Relaxed structures from a DFT study of an N vacancy near the interface of Si3N4 on the polar faces of GaN

They can include metastable forms and reference structures, such as a clean host or a free molecule. Learned potentials proposed many of the starting structures, and made any amorphous part.

A reaction's end (Ga75H22N145Si50, charge +2), relaxed in r2SCAN:
292
Lattice="11.4786 0 0 -0.4415 11.4701 0 -0.2932 -0.2245 23.9293" pbc="T T T"
N 10.18 1.25 0.438
N 0.057 6.631 0.537
N 9.195 4.404 0.683
N 1.699 0.443 0.848
N 6.991 1.994 0.815
N 3.844 2.716 0.842
N 0.775 3.579 0.829
N 6.132 5.007 0.779
N 10.56 9.645 0.776
N 4.313 11.079 0.805
N 3.096 5.793 0.944
N 8.366 7.323 0.875
N 5.31 8.103 0.89
N 2.21 8.864 0.861
N 7.47 10.51 0.96
Ga 8.748 2.506 1.229
Ga 0.418 1.697 1.34
Ga 10.178 7.843 1.323
Ga 7.109 8.682 1.279
Ga 9.289 11.013 1.32
Ga 6.518 0.304 1.441
Ga 3.386 0.904 1.447
Ga 5.685 3.196 1.398
Ga 2.591 4.081 1.447
Ga 10.959 4.879 1.403
Ga 7.858 5.552 1.448
Ga 4.791 6.306 1.442
Ga 1.791 7.038 1.353
Ga 0.862 10.192 1.362
Ga 3.962 9.329 1.54
N 0.359 1.75 3.327
N 8.794 2.509 3.264
N 10.962 4.835 3.331
N 10.13 7.854 3.294
H 6.237 8.39 3.327
N 7.204 8.688 3.261
N 0.804 10.142 3.347
N 9.245 10.962 3.296
N 6.521 0.207 3.398
N 3.478 0.944 3.408
N 5.644 3.283 3.371
N 2.561 3.985 3.399
N 7.866 5.554 3.374
N 1.684 7.094 3.354
N 4.809 6.375 3.466
N 3.915 9.337 3.488
Ga 7.01 2.017 3.94
Ga 2.98 5.772 3.942
Ga 1.678 0.465 3.975
Ga 10.1 1.26 3.984
Ga 3.899 2.733 4.021
Ga 0.79 3.509 3.987
Ga 9.209 4.266 3.97
Ga 6.1 5.041 4.019
Ga -0.057 6.594 4.006
Ga 8.394 7.318 3.955
Ga 2.057 8.875 4.003
Ga 10.529 9.656 3.962
Ga 7.481 10.49 3.95
Ga 4.342 11.167 4.059
Ga 4.783 7.966 4.555
N 10.081 1.23 5.948
N 7.001 1.985 5.918
N 0.791 3.509 5.945
N 9.201 4.279 5.923
N 2.988 5.801 5.931
N 8.322 7.341 5.906
N 10.511 9.646 5.924
N 7.438 10.422 5.911
N 1.675 0.458 5.955
N 3.892 2.747 5.975
N 6.112 5.026 5.962
N -0.084 6.578 5.954
N 2.097 8.869 5.962
N 4.336 11.169 6.001
Ga 6.554 0.22 6.604
Ga 3.417 0.987 6.633
Ga 0.365 1.734 6.629
Ga 8.754 2.497 6.587
Ga 5.667 3.213 6.601
Ga 2.542 3.995 6.609
Ga 10.964 4.782 6.594
Ga 7.882 5.546 6.566
Ga 4.723 6.125 6.648
Ga 1.679 7.077 6.607
Ga 10.112 7.878 6.598
Ga 7.156 8.677 6.59
Ga 0.769 10.171 6.632
Ga 9.223 10.931 6.606
Ga 3.768 9.476 6.654
N 8.747 2.496 8.532
N 5.655 3.235 8.54
N 10.982 4.787 8.537
N 7.87 5.565 8.49
N 4.775 6.29 8.531
N 1.702 7.086 8.533
N 10.091 7.903 8.536
N 6.972 8.622 8.476
N 3.884 9.349 8.535
N 6.538 0.194 8.55
N 3.434 0.963 8.575
N 0.378 1.724 8.592
N 2.566 4.016 8.556
N 0.803 10.144 8.588
N 9.198 10.904 8.556
Ga 9.199 4.295 9.135
Ga -0.074 6.593 9.147
Ga 8.329 7.339 9.128
Ga 5.22 8.079 9.145
Ga 10.075 1.227 9.203
Ga 6.987 1.981 9.2
Ga 3.886 2.748 9.233
Ga 6.134 5.003 9.173
Ga 2.981 5.793 9.22
Ga 2.105 8.85 9.242
Ga 7.433 10.411 9.2
Ga 4.314 11.154 9.192
Ga 1.692 0.441 9.296
Ga 0.819 3.508 9.256
Ga 10.53 9.679 9.298
N 9.188 4.339 11.049
N 8.331 7.377 11.026
N 10.051 1.237 11.132
N 6.131 4.981 11.105
N 2.998 5.798 11.145
N -0.069 6.632 11.055
N 5.237 8.043 11.06
N 7.418 10.389 11.148
N 4.269 11.086 11.11
N 6.984 1.958 11.153
N 3.887 2.75 11.174
N 0.819 3.522 11.24
N 2.14 8.828 11.177
N 1.703 0.42 11.258
N 10.542 9.739 11.312
Ga 6.466 0.155 11.726
Ga 8.767 2.562 11.705
Ga 10.952 4.863 11.665
Ga 7.863 5.62 11.726
Ga 4.788 6.247 11.716
Ga 10.084 7.894 11.738
Ga 6.989 8.584 11.711
Ga 5.657 3.209 11.791
Ga 1.665 7.046 11.827
Ga 3.925 9.278 11.767
Ga 3.471 0.956 11.877
Ga 0.34 1.704 11.86
Ga 2.596 4.044 11.94
Ga 9.117 10.998 11.888
Ga 0.921 10.099 12.025
H 3.696 1.09 13.443
H 0.201 1.502 13.392
N 8.943 2.946 13.549
N 6.103 -0.002 13.552
N 10.791 5.194 13.586
N 8.079 5.771 13.631
N 5.013 6.096 13.6
N 9.994 7.814 13.627
N 6.981 8.276 13.588
N 1.4 7.119 13.737
N 4.059 8.677 13.737
N 2.954 4.269 13.801
N 9.031 -0.022 13.924
N 5.583 3.124 13.866
H -0.018 4.528 14.011
N 1.564 9.807 13.951
H 6.556 3.377 14.083
Si 9.147 4.567 14.088
H 4.262 9.611 14.128
Si 8.399 7.415 14.154
Si 5.495 7.603 14.2
Si -0.22 6.83 14.269
Si 4.559 4.641 14.364
H 0.451 2.651 14.457
Si 2.381 8.328 14.485
H 9.33 10.955 14.48
Si 5.621 1.325 14.6
Si 6.965 11.159 14.62
Si 8.845 1.707 14.713
N 0.552 3.398 15.149
Si 0.896 10.593 15.249
N 7.271 1.36 15.285
Si 2.178 3.896 15.273
N 1.526 0.8 15.503
N 10.671 10.639 15.67
N 3.375 2.73 15.849
N 9.203 4.319 15.751
N 4.665 0.453 15.905
N 10.104 1.829 15.905
N 5.694 7.639 15.905
N 8.469 7.849 15.855
N 6.593 10.162 15.927
N -0.386 6.779 16.013
N 4.717 4.823 16.09
Si 10.617 3.453 16.176
N 2.807 8.034 16.166
Si -0.097 0.797 16.281
Si 3.025 1.168 16.281
H 9.038 5.104 16.367
N 1.959 5.246 16.398
Si 7.04 8.576 16.446
Si 9.807 7.574 16.898
Si 4.376 7.917 16.903
N 1.29 10.017 16.887
Si 5.276 10.853 16.923
Si 4.546 3.33 16.987
H 6.438 2.056 17.084
Si 3.452 5.382 17.206
Si 0.506 5.743 17.153
Si -0.363 10.186 17.292
N 4.25 9.568 17.53
N 11.078 4.2 17.616
Si 2.512 9.162 17.601
N 5.703 2.352 17.731
H 6.811 6.029 17.84
N 2.604 1.337 17.932
N 10.305 8.905 17.936
N -0.139 0.305 18
N 9.399 6.422 18.087
N 4.068 6.688 18.103
N 6.856 0.107 18.178
N 3.504 3.99 18.203
N 7.087 8.754 18.156
H 2.055 0.596 18.341
H 8.749 2.129 18.646
N 0.61 6.739 18.587
Si 7.93 5.977 18.794
Si 2.679 2.717 18.94
Si 7.376 10.347 18.883
N 9.646 2.194 19.122
Si 10.067 3.874 19.055
Si 5.921 1.26 19.16
N 8.36 4.415 19.345
N 2.113 8.844 19.337
Si 10.365 0.672 19.411
Si 10.571 6.501 19.369
N 8.983 10.659 19.502
Si 10.116 9.286 19.64
Si 6.502 8.11 19.717
Si 4.279 6.265 19.826
Si 1.612 7.261 19.936
N 4.985 -0.079 19.967
N 1.302 3.015 19.965
N 3.812 2.29 20.14
N 10.935 4.968 20.079
N 5.432 4.891 20.181
N 7.501 6.849 20.249
N 2.569 5.849 20.271
N 9.906 7.761 20.316
N 4.895 7.91 20.278
N 6.641 9.738 20.321
N 6.406 2.46 20.385
Si 7.117 4.03 20.44
N 2.149 0.306 20.517
Si 1.136 4.646 20.603
N -0.026 9.879 20.599
Si 1.718 10.052 20.587
Si 3.781 0.727 20.807
Si 4.901 3.356 20.765
Si 4.78 9.718 20.807
N 10.993 0.929 21.134
Si 1.136 1.588 21.051
H -0.386 10.692 21.114
Si 8.699 7.365 21.46
H 0.172 8.23 21.519
N 0.714 7.367 21.561
N 3.136 9.857 21.69
Si 7.257 10.064 21.917
N 8.367 0.267 22.144
N 7.364 4.303 22.186
H 7.546 0.847 22.349
N 0.792 4.827 22.321
N 8.209 8.727 22.336
N 4.523 3.631 22.429
N 9.557 6.021 22.364
N 5.531 10.122 22.417
N 4.082 0.921 22.492
Si 9.809 1.255 22.477
N 1.678 2.29 22.541
N 10.124 3.032 22.516
H 5.487 6.131 22.572
Si -0.15 6.234 22.629
Si 8.976 4.393 22.826
Si 5.784 4.732 22.941
Si 3.432 2.395 23.043
Si 0.387 3.35 23.03
Si 4.052 10.804 22.963
H 10.181 9.409 23.684
H 8.096 7.131 23.785
H 4.95 7.909 23.798
H 2 8.649 23.768
H 7.093 10.455 23.899

A reaction's end (Ga75H22N145Si50, charge +2), relaxed in r2SCAN:
292
Lattice="11.4786 0 0 -0.4415 11.4701 0 -0.2932 -0.2245 23.9293" pbc="T T T"
H 7.252 10.173 0.054
N 10.148 1.23 0.446
N 0.024 6.624 0.547
N 9.182 4.402 0.688
N 4.291 11.124 0.747
N 1.671 0.438 0.839
N 6.992 1.962 0.801
N 3.831 2.722 0.828
N 0.763 3.57 0.835
N 6.122 4.992 0.779
N 2.109 8.851 0.764
N 10.509 9.633 0.764
N 5.237 8.098 0.925
N 3.076 5.789 0.954
N 8.272 7.365 0.958
N 7.397 10.364 1.038
Ga 8.741 2.495 1.23
Ga 0.387 1.685 1.344
Ga 10.123 7.835 1.319
Ga 3.849 9.374 1.336
Ga 0.804 10.19 1.344
Ga 9.209 10.97 1.3
Ga 6.525 0.26 1.406
Ga 3.358 0.917 1.425
Ga 5.683 3.166 1.376
Ga 10.947 4.872 1.409
Ga 7.848 5.552 1.448
Ga 4.774 6.283 1.446
Ga 1.766 7.031 1.351
Ga 2.577 4.078 1.461
Ga 6.955 8.594 1.635
N 0.35 1.742 3.33
N 8.796 2.491 3.262
N 10.971 4.823 3.336
N 1.696 7.088 3.349
N 10.13 7.84 3.296
N 3.743 9.481 3.285
N 0.775 10.134 3.335
N 9.202 10.929 3.294
N 6.534 0.172 3.381
N 3.461 0.955 3.389
N 5.65 3.23 3.352
N 2.574 4.006 3.412
N 7.888 5.53 3.381
H 4.387 8.709 3.418
N 4.858 6.346 3.471
N 7.001 8.571 3.553
Ga 7.023 1.974 3.932
Ga 1.669 0.453 3.962
Ga 10.091 1.228 3.979
Ga 3.893 2.732 4.015
Ga 0.804 3.503 3.989
Ga 9.226 4.241 3.974
Ga 6.134 4.955 3.999
Ga 3.03 5.808 3.965
Ga -0.043 6.581 4.006
Ga 8.428 7.294 3.998
Ga 2.032 8.862 3.99
Ga 10.509 9.648 3.96
Ga 7.456 10.424 4.006
Ga 4.345 11.199 4.016
Ga 5.609 7.732 4.589
N 1.691 0.443 5.946
N 10.1 1.211 5.947
N 7.018 1.962 5.914
N 0.813 3.497 5.947
N 9.226 4.254 5.928
N 3.021 5.791 5.941
N 2.127 8.855 5.94
N 10.527 9.63 5.927
N 3.911 2.732 5.97
N 6.143 4.997 5.953
N -0.053 6.564 5.955
N 8.371 7.309 5.951
N 7.465 10.412 5.96
N 4.358 11.146 5.963
Ga 6.573 0.202 6.61
Ga 3.431 0.974 6.62
Ga 0.381 1.722 6.624
Ga 8.773 2.475 6.588
Ga 5.686 3.189 6.601
Ga 2.564 3.988 6.607
Ga 10.987 4.769 6.597
Ga 7.913 5.516 6.581
Ga 4.755 6.112 6.646
Ga 1.712 7.064 6.604
Ga 10.146 7.862 6.615
Ga 7.17 8.651 6.621
Ga 3.761 9.489 6.645
Ga 0.785 10.158 6.625
Ga 9.244 10.917 6.621
N 8.765 2.482 8.534
N 5.673 3.223 8.54
N 11.001 4.777 8.54
N 7.889 5.549 8.502
N 4.799 6.279 8.531
N 1.724 7.077 8.531
N 6.998 8.61 8.505
N 3.904 9.338 8.52
N 6.552 0.183 8.555
N 3.454 0.95 8.564
N 0.396 1.714 8.59
N 2.585 4.006 8.555
N 10.116 7.893 8.551
N 0.824 10.133 8.582
N 9.221 10.895 8.57
Ga 9.22 4.281 9.142
Ga 8.353 7.326 9.138
Ga 5.241 8.068 9.146
Ga 10.094 1.218 9.209
Ga 7.004 1.97 9.204
Ga 3.903 2.737 9.23
Ga 6.152 4.991 9.178
Ga 3.002 5.783 9.217
Ga -0.05 6.582 9.153
Ga 2.124 8.84 9.241
Ga 7.453 10.402 9.208
Ga 4.331 11.144 9.193
Ga 1.71 0.431 9.291
Ga 0.838 3.499 9.255
Ga 10.552 9.67 9.306
N 8.347 7.37 11.035
N 10.067 1.232 11.138
N 9.204 4.333 11.054
N 6.145 4.975 11.11
N 3.013 5.792 11.143
N -0.053 6.625 11.06
N 5.249 8.038 11.061
N 4.283 11.078 11.11
N 6.998 1.953 11.157
N 3.901 2.743 11.171
N 0.834 3.517 11.24
N 2.155 8.823 11.177
N 7.433 10.386 11.156
N 1.718 0.413 11.253
N 10.559 9.734 11.318
Ga 6.479 0.151 11.729
Ga 8.781 2.557 11.71
Ga 10.967 4.857 11.671
Ga 7.877 5.614 11.731
Ga 4.802 6.242 11.716
Ga 10.099 7.888 11.744
Ga 7.003 8.579 11.712
Ga 5.67 3.204 11.794
Ga 1.68 7.04 11.831
Ga 3.938 9.272 11.768
Ga 3.483 0.95 11.875
Ga 0.357 1.699 11.861
Ga 2.609 4.038 11.938
Ga 9.132 10.994 11.894
Ga 0.935 10.095 12.026
H 3.701 1.087 13.441
H 0.222 1.499 13.394
N 6.108 0.001 13.554
N 8.953 2.947 13.553
N 10.799 5.195 13.592
N 8.087 5.771 13.636
N 5.021 6.098 13.6
N 10.002 7.815 13.631
N 6.988 8.276 13.59
N 1.407 7.122 13.74
N 4.066 8.679 13.738
N 2.956 4.275 13.799
N 9.038 -0.019 13.929
N 5.587 3.127 13.868
H -0.011 4.53 14.019
N 1.57 9.811 13.953
H 6.559 3.382 14.087
Si 9.155 4.568 14.092
H 4.27 9.614 14.128
Si 8.406 7.417 14.157
Si 5.502 7.605 14.202
Si -0.213 6.833 14.275
Si 4.561 4.646 14.363
H 0.456 2.653 14.465
Si 2.387 8.332 14.486
H 9.336 10.958 14.488
Si 5.626 1.33 14.601
Si 6.971 11.164 14.622
Si 8.851 1.71 14.717
N 0.556 3.4 15.155
N 7.276 1.365 15.286
Si 2.179 3.905 15.273
Si 0.9 10.597 15.25
N 1.53 0.803 15.502
N 10.675 10.642 15.673
N 3.378 2.74 15.846
N 9.207 4.321 15.756
N 4.668 0.461 15.906
N 10.108 1.833 15.91
N 5.699 7.645 15.908
N 8.472 7.856 15.858
N 6.595 10.167 15.928
N -0.384 6.787 16.019
N 4.716 4.835 16.088
Si 10.62 3.457 16.184
N 2.812 8.041 16.167
Si -0.092 0.801 16.283
Si 3.027 1.178 16.279
H 9.038 5.107 16.37
N 1.956 5.258 16.396
Si 7.044 8.583 16.448
Si 9.807 7.582 16.903
Si 4.381 7.927 16.904
N 1.292 10.022 16.889
Si 5.279 10.862 16.923
Si 4.545 3.344 16.986
H 6.438 2.071 17.073
Si 3.451 5.398 17.201
Si 0.505 5.751 17.16
Si -0.361 10.191 17.296
N 4.253 9.577 17.531
N 11.079 4.21 17.622
Si 2.515 9.168 17.603
N 5.705 2.366 17.725
H 6.809 6.042 17.848
N 2.595 1.356 17.926
N 10.306 8.912 17.943
N -0.138 0.311 18.003
N 9.397 6.433 18.094
N 4.066 6.7 18.104
N 6.863 0.119 18.173
N 3.5 4.007 18.198
N 7.09 8.764 18.158
H 2.046 0.616 18.336
H 8.75 2.139 18.64
N 0.605 6.747 18.596
Si 7.927 5.99 18.803
Si 2.666 2.739 18.93
Si 7.379 10.358 18.882
N 9.645 2.204 19.12
Si 10.065 3.886 19.06
Si 5.928 1.275 19.151
N 8.358 4.426 19.349
N 2.109 8.853 19.336
Si 10.364 0.682 19.412
Si 10.564 6.514 19.379
N 8.983 10.67 19.508
Si 10.114 9.296 19.646
Si 6.503 8.125 19.722
Si 4.277 6.281 19.827
N 4.98 -0.059 19.948
Si 1.608 7.271 19.942
N 1.291 3.032 19.961
N 3.8 2.318 20.125
N 10.927 4.981 20.089
N 5.43 4.91 20.18
N 2.567 5.863 20.278
N 7.497 6.862 20.257
N 9.898 7.773 20.329
N 4.894 7.927 20.276
N 6.643 9.755 20.321
N 6.396 2.476 20.378
Si 7.113 4.04 20.441
N 2.141 0.324 20.5
Si 1.128 4.658 20.61
N -0.025 9.888 20.604
Si 1.717 10.07 20.578
Si 3.773 0.754 20.776
Si 4.893 3.375 20.756
Si 4.782 9.736 20.796
Si 1.128 1.601 21.045
N 10.987 0.939 21.134
H -0.387 10.7 21.121
Si 8.688 7.378 21.477
H 0.164 8.239 21.528
N 0.706 7.375 21.574
N 3.138 9.884 21.673
Si 7.256 10.099 21.919
N 8.361 0.288 22.148
N 7.356 4.308 22.187
N 0.781 4.835 22.33
N 8.194 8.746 22.345
N 4.511 3.654 22.419
N 9.541 6.032 22.377
N 5.53 10.153 22.408
H 7.554 0.839 22.465
N 4.077 0.959 22.455
Si 9.801 1.261 22.479
N 1.669 2.302 22.536
N 10.117 3.036 22.526
H 5.492 6.146 22.586
Si -0.168 6.238 22.637
Si 8.965 4.401 22.833
Si 5.779 4.74 22.94
Si 4.051 10.851 22.922
Si 3.419 2.418 23.027
Si 0.378 3.355 23.035
H 1.821 8.595 23.669
H 10.124 9.391 23.672
H 5.043 7.897 23.835
H 7.905 7.331 23.879

A reaction's end (Ga75H22N145Si50, charge +2), relaxed in r2SCAN:
292
Lattice="11.4786 0 0 -0.4415 11.4701 0 -0.2932 -0.2245 23.9293" pbc="T T T"
H 7.225 10.261 0.038
N 10.159 1.234 0.434
N 0.034 6.623 0.537
N 9.187 4.398 0.674
N 6.127 4.981 0.749
N 1.681 0.434 0.844
N 6.994 1.972 0.789
N 3.835 2.714 0.831
N 0.759 3.564 0.83
N 2.163 8.854 0.82
N 10.54 9.635 0.755
N 4.297 11.092 0.777
N 3.052 5.773 0.883
N 8.3 7.357 0.938
N 5.269 8.081 0.915
N 7.412 10.397 1.025
Ga 8.744 2.495 1.224
Ga 0.396 1.682 1.342
Ga 1.775 7.028 1.345
Ga 10.148 7.837 1.303
Ga 9.238 10.977 1.271
Ga 6.518 0.282 1.407
Ga 3.368 0.906 1.435
Ga 5.685 3.171 1.38
Ga 2.573 4.072 1.447
Ga 10.949 4.872 1.402
Ga 7.846 5.543 1.419
Ga 4.754 6.249 1.368
Ga 0.836 10.184 1.362
Ga 3.906 9.346 1.461
Ga 7.004 8.613 1.564
N 0.354 1.741 3.329
N 8.795 2.493 3.258
N 10.965 4.83 3.33
N 7.873 5.521 3.346
N 1.694 7.09 3.344
N 10.131 7.847 3.275
N 0.81 10.123 3.348
N 9.237 10.942 3.265
N 6.519 0.21 3.372
N 3.469 0.947 3.396
N 5.647 3.26 3.354
N 2.564 3.996 3.399
N 4.808 6.303 3.381
N 3.897 9.369 3.409
N 7.016 8.611 3.524
Ga 7.01 2.006 3.937
Ga 3.005 5.793 3.949
Ga 8.426 7.262 3.934
Ga 7.481 10.513 3.933
Ga 1.676 0.453 3.969
Ga 10.097 1.24 3.98
Ga 3.896 2.733 4.01
Ga 0.796 3.505 3.985
Ga 9.217 4.245 3.966
Ga 6.109 5.013 3.992
Ga -0.046 6.592 4.003
Ga 5.165 8.062 3.954
Ga 2.098 8.86 3.997
Ga 10.529 9.646 3.954
Ga 4.341 11.175 4.03
Ga 6.817 8.539 5.82
N 1.68 0.452 5.949
N 10.073 1.198 5.948
N 7.005 1.972 5.917
N 0.799 3.508 5.943
N 9.207 4.269 5.921
N 6.121 5.021 5.94
N 3.018 5.819 5.928
N 8.317 7.323 5.893
N 10.513 9.639 5.918
N 7.42 10.382 5.912
N 3.899 2.747 5.966
N -0.085 6.588 5.953
N 2.131 8.868 5.952
N 4.345 11.169 5.98
Ga 6.565 0.2 6.605
Ga 3.422 0.987 6.622
Ga 0.362 1.724 6.62
Ga 8.761 2.485 6.584
Ga 5.674 3.21 6.592
Ga 2.556 4.005 6.598
Ga 10.971 4.786 6.587
Ga 7.888 5.543 6.561
Ga 4.755 6.144 6.629
Ga 1.69 7.083 6.598
Ga 10.074 7.884 6.595
Ga 3.783 9.49 6.648
Ga 0.776 10.161 6.62
Ga 9.192 10.884 6.612
H 7.105 8.871 7.727
N 8.757 2.499 8.531
N 5.664 3.247 8.534
N 2.578 4.024 8.547
N 10.991 4.793 8.533
N 7.881 5.574 8.489
N 4.794 6.306 8.523
N 1.715 7.092 8.527
N 10.102 7.908 8.537
N 3.897 9.359 8.533
N 6.553 0.198 8.56
N 3.447 0.966 8.568
N 0.389 1.729 8.586
N 0.811 10.146 8.581
N 9.205 10.909 8.568
N 7.006 8.66 8.713
Ga 9.209 4.298 9.134
Ga -0.059 6.599 9.142
Ga 10.09 1.234 9.202
Ga 6.994 1.995 9.198
Ga 3.896 2.754 9.227
Ga 0.83 3.515 9.247
Ga 6.144 5.014 9.173
Ga 2.994 5.8 9.211
Ga 8.369 7.327 9.159
Ga 5.204 8.084 9.176
Ga 2.113 8.857 9.239
Ga 4.327 11.163 9.199
Ga 1.702 0.444 9.287
Ga 10.539 9.684 9.303
Ga 7.465 10.482 9.292
N 9.196 4.345 11.049
N 10.062 1.243 11.136
N 6.139 4.99 11.107
N 3.008 5.805 11.14
N -0.059 6.639 11.053
N 8.347 7.377 11.054
N 5.242 8.05 11.084
N 4.281 11.093 11.117
N 1.711 0.425 11.249
N 6.991 1.969 11.155
N 3.895 2.757 11.168
N 0.829 3.531 11.233
N 2.151 8.835 11.177
N 7.433 10.415 11.216
N 10.552 9.746 11.322
Ga 8.776 2.569 11.707
Ga 10.96 4.87 11.663
Ga 7.871 5.622 11.739
Ga 4.795 6.252 11.724
Ga 7.001 8.592 11.727
Ga 6.469 0.176 11.751
Ga 5.663 3.218 11.791
Ga 1.674 7.052 11.826
Ga 10.097 7.9 11.752
Ga 3.931 9.288 11.781
Ga 3.474 0.964 11.875
Ga 0.353 1.713 11.854
Ga 2.604 4.051 11.935
Ga 9.139 11.014 11.925
Ga 0.931 10.106 12.025
H 3.682 1.095 13.44
H 0.219 1.508 13.387
N 6.102 0.013 13.57
N 8.951 2.949 13.553
N 10.797 5.198 13.587
N 8.083 5.771 13.643
N 5.017 6.101 13.606
N 10.001 7.818 13.638
N 6.986 8.277 13.6
N 1.405 7.123 13.738
N 4.063 8.684 13.747
N 2.958 4.274 13.799
N 9.039 -0.011 13.945
N 5.587 3.132 13.87
H -0.011 4.531 14.009
N 1.567 9.811 13.953
H 6.56 3.387 14.085
Si 9.155 4.57 14.093
H 4.265 9.616 14.145
Si 8.405 7.416 14.162
Si 5.499 7.607 14.208
Si -0.213 6.832 14.275
Si 4.562 4.647 14.366
H 0.455 2.652 14.46
Si 2.385 8.332 14.489
H 9.335 10.966 14.51
Si 5.627 1.339 14.617
Si 6.969 11.171 14.632
Si 8.85 1.717 14.724
N 0.557 3.401 15.149
N 7.277 1.372 15.3
Si 2.181 3.902 15.271
Si 0.897 10.595 15.251
N 1.527 0.802 15.503
N 10.672 10.64 15.675
N 3.378 2.734 15.846
N 9.211 4.32 15.756
N 4.666 0.459 15.913
N 10.111 1.834 15.913
N 5.697 7.643 15.913
N 8.472 7.853 15.863
N 6.594 10.165 15.932
N -0.382 6.783 16.019
N 4.717 4.828 16.092
Si 10.625 3.457 16.181
N 2.809 8.036 16.17
Si -0.093 0.799 16.286
Si 3.026 1.173 16.28
H 9.041 5.104 16.372
N 1.959 5.252 16.397
Si 7.043 8.58 16.451
Si 9.809 7.577 16.904
Si 4.378 7.921 16.908
N 1.291 10.019 16.89
Si 5.275 10.856 16.928
Si 4.545 3.336 16.988
H 6.441 2.067 17.083
Si 3.451 5.388 17.206
Si 0.508 5.746 17.158
Si -0.362 10.187 17.296
N 4.25 9.571 17.534
N 11.084 4.204 17.62
Si 2.512 9.164 17.604
N 5.703 2.358 17.73
H 6.811 6.038 17.842
N 2.594 1.345 17.926
N 10.307 8.907 17.943
N -0.138 0.305 18.004
N 9.4 6.426 18.093
N 4.066 6.692 18.106
N 6.859 0.11 18.178
N 3.5 3.996 18.201
N 7.089 8.758 18.161
H 2.043 0.605 18.335
H 8.751 2.131 18.642
N 0.608 6.741 18.594
Si 7.929 5.982 18.797
Si 2.671 2.724 18.933
Si 7.377 10.35 18.887
N 9.646 2.196 19.121
Si 10.067 3.878 19.055
Si 5.921 1.262 19.156
N 8.359 4.416 19.337
N 2.111 8.844 19.338
Si 10.364 0.674 19.413
Si 10.568 6.505 19.377
N 8.983 10.662 19.508
Si 10.115 9.288 19.646
Si 6.504 8.114 19.723
Si 4.278 6.269 19.827
Si 1.611 7.262 19.941
N 4.983 -0.079 19.96
N 1.298 3.019 19.964
N 3.81 2.292 20.122
N 10.93 4.971 20.084
N 5.432 4.894 20.176
N 2.569 5.852 20.276
N 7.5 6.85 20.254
N 9.9 7.764 20.325
N 4.897 7.914 20.279
N 6.644 9.742 20.326
N 6.402 2.461 20.377
Si 7.117 4.026 20.43
N 2.145 0.309 20.508
Si 1.131 4.647 20.607
N -0.026 9.879 20.606
Si 1.718 10.055 20.584
Si 3.777 0.732 20.791
Si 4.897 3.357 20.751
Si 4.783 9.721 20.805
Si 1.132 1.589 21.047
N 10.991 0.928 21.132
H -0.385 10.693 21.12
Si 8.692 7.365 21.473
H 0.168 8.229 21.523
N 0.71 7.364 21.567
N 3.137 9.863 21.684
Si 7.261 10.082 21.921
N 8.365 0.273 22.148
N 7.364 4.297 22.172
N 0.782 4.823 22.323
N 8.197 8.729 22.346
N 4.513 3.633 22.412
N 9.548 6.022 22.37
N 5.532 10.132 22.419
H 7.556 0.827 22.456
N 4.077 0.933 22.473
Si 9.805 1.255 22.474
N 1.673 2.29 22.538
N 10.121 3.028 22.513
H 5.491 6.128 22.565
Si -0.16 6.23 22.631
Si 8.972 4.39 22.82
Si 5.785 4.723 22.916
Si 4.047 10.819 22.944
Si 3.424 2.401 23.031
Si 0.38 3.345 23.03
H 1.927 8.628 23.726
H 10.181 9.396 23.662
H 5.04 7.929 23.824
H 7.94 7.32 23.857
